Relaxed structures from a DFT study of a 5-layer stack of InSe in AbbA BccB CaaC AbbA BccB stacking; sites lettered from the bottom, anions in capitals

They can include metastable forms, forms that only their symmetry keeps from distorting, and reference structures, such as a clean host or a free molecule. Many lattices were held, and may come from another functional.

A free-standing sheet (10 In and 10 Se atoms), relaxed in r2SCAN+rVV10:
20
Lattice="3.4685 -2.0026 0 3.4685 2.0026 0 0 0 54" pbc="T T F"
Se 0 0 7.407
In 2.312 0 8.687
In 2.312 0 11.474
Se 0 0 12.754
Se 2.312 0 15.873
In 4.625 0 17.151
In 4.625 0 19.939
Se 2.312 0 21.218
Se 4.625 0 24.328
In 0 0 25.606
In 0 0 28.393
Se 4.625 0 29.672
Se 0 0 32.782
In 2.312 0 34.06
In 2.312 0 36.847
Se 0 0 38.127
Se 2.312 0 41.248
In 4.625 0 42.527
In 4.625 0 45.314
Se 2.312 0 46.594

A free-standing sheet (10 In and 10 Se atoms), relaxed in rev-vdW-DF2:
20
Lattice="3.4942 -2.0174 0 3.4942 2.0174 0 0 0 54" pbc="T T F"
Se 0 0 7.47
In 2.329 0 8.769
In 2.329 0 11.572
Se 0 0 12.874
Se 2.329 0 15.885
In 4.659 0 17.184
In 4.659 0 19.989
Se 2.329 0 21.291
Se 4.659 0 24.297
In 0 0 25.597
In 0 0 28.402
Se 4.659 0 29.703
Se 0 0 32.71
In 2.329 0 34.01
In 2.329 0 36.815
Se 0 0 38.116
Se 2.329 0 41.127
In 4.659 0 42.427
In 4.659 0 45.231
Se 2.329 0 46.53

A free-standing sheet (10 In and 10 Se atoms), relaxed in optB86b-vdW:
20
Lattice="3.4831 -2.011 0 3.4831 2.011 0 0 0 54" pbc="T T F"
Se 0 0 7.456
In 2.322 0 8.76
In 2.322 0 11.558
Se 0 0 12.865
Se 2.322 0 15.876
In 4.644 0 17.181
In 4.644 0 19.979
Se 2.322 0 21.286
Se 4.644 0 24.295
In 0 0 25.6
In 0 0 28.399
Se 4.644 0 29.705
Se 0 0 32.715
In 2.322 0 34.02
In 2.322 0 36.818
Se 0 0 38.125
Se 2.322 0 41.137
In 4.644 0 42.442
In 4.644 0 45.24
Se 2.322 0 46.544

A free-standing sheet (10 In and 10 Se atoms), relaxed in LDA:
20
Lattice="3.422 -1.9757 0 3.422 1.9757 0 0 0 54" pbc="T T F"
Se 0 0 7.978
In 2.281 0 9.259
In 2.281 0 12.002
Se 0 0 13.289
Se 2.281 0 16.157
In 4.563 0 17.442
In 4.563 0 20.186
Se 2.281 0 21.473
Se 4.563 0 24.343
In 0 0 25.628
In 0 0 28.371
Se 4.563 0 29.658
Se 0 0 32.528
In 2.281 0 33.813
In 2.281 0 36.557
Se 0 0 37.843
Se 2.281 0 40.713
In 4.563 0 41.998
In 4.563 0 44.74
Se 2.281 0 46.022
